Relaxed point defects in Sr9Bi2Te6 (P-4m2)

Each is one defect in a periodic cell, named by the atoms that it adds and removes. Nearby atoms may have rearranged, and its site needn't be the most stable one. Unless it was free, the lattice is the bulk crystal's, which may come from another functional.

One Te vacancy (Bi10Sr45Te29), relaxed in r2SCAN+rVV10:
84
Lattice="9.4508 4.7254 0 -4.7254 9.4508 0 0 -4.7254 29.1708" pbc="T T T"
Bi -0.003 2.373 2.418
Bi 4.728 2.353 2.418
Bi 4.72 7.086 2.435
Bi 4.732 11.815 2.435
Bi -0.001 7.088 2.476
Sr -2.361 4.721 3.139
Sr 2.36 4.717 3.138
Sr 7.089 4.726 3.129
Sr -2.361 9.46 3.139
Sr 2.362 9.454 3.136
Sr -0.001 2.364 6.165
Sr 4.727 2.362 6.157
Sr 0 7.088 6.155
Sr 4.724 7.087 6.158
Sr 4.728 11.814 6.158
Te -2.364 4.723 6.344
Te 2.364 4.723 6.344
Te 7.089 4.726 6.338
Te -2.364 9.454 6.344
Te 2.365 9.452 6.341
Sr 2.362 0.002 9.634
Te -0.001 2.363 9.574
Te 4.726 2.364 9.559
Sr -2.362 4.724 9.634
Sr 2.361 4.724 9.634
Sr 7.09 4.726 9.631
Te -0.001 7.089 9.56
Te 4.725 7.087 9.559
Sr 2.363 9.451 9.629
Te 4.727 11.814 9.56
Sr 0 2.363 12.94
Sr 4.726 2.364 12.91
Sr -0.002 7.089 12.911
Sr 4.725 7.086 12.91
Te 2.363 9.451 12.945
Sr 4.727 11.813 12.911
Te 2.362 0.002 12.954
Te -2.362 4.723 12.954
Te 2.36 4.725 12.954
Te 7.09 4.726 12.953
Te 0.004 -2.365 16.247
Te 4.728 2.367 16.245
Te -0.004 7.09 16.247
Te 4.723 7.084 16.245
Sr 2.359 0.007 16.291
Te 0 2.363 16.314
Sr -2.359 4.719 16.291
Sr 2.356 4.722 16.291
Sr 7.095 4.729 16.29
Sr 2.363 9.451 16.277
Sr 0.004 -2.366 19.555
Te 2.356 0.01 19.644
Sr 4.729 2.366 19.551
Te -2.356 4.715 19.644
Te 2.353 4.718 19.643
Te 7.098 4.732 19.643
Sr -0.004 7.091 19.555
Sr 4.722 7.084 19.551
Te 2.363 9.451 19.62
Sr 0 2.362 19.687
Te 0.012 -2.367 22.827
Te 4.732 2.376 22.821
Te -0.012 7.093 22.827
Te 4.719 7.075 22.821
Sr 2.348 0.024 23.024
Sr 7.088 0 23.012
Sr -2.348 4.701 23.024
Sr 2.338 4.707 23.023
Sr 7.113 4.743 23.023
Sr 0 2.363 25.802
Sr 0.003 -2.361 26.019
Sr 4.735 2.365 26.009
Sr -0.003 7.086 26.02
Sr 4.716 7.086 26.009
Bi 2.354 0.018 26.682
Bi 7.088 0 26.717
Bi -2.354 4.707 26.682
Bi 2.355 4.707 26.686
Bi 7.097 4.744 26.686
Sr 0 0.064 29.135
Sr -0.001 4.661 29.135
Sr 4.714 -0.005 29.156
Sr -4.714 4.731 29.156
Sr 4.726 4.725 29.154
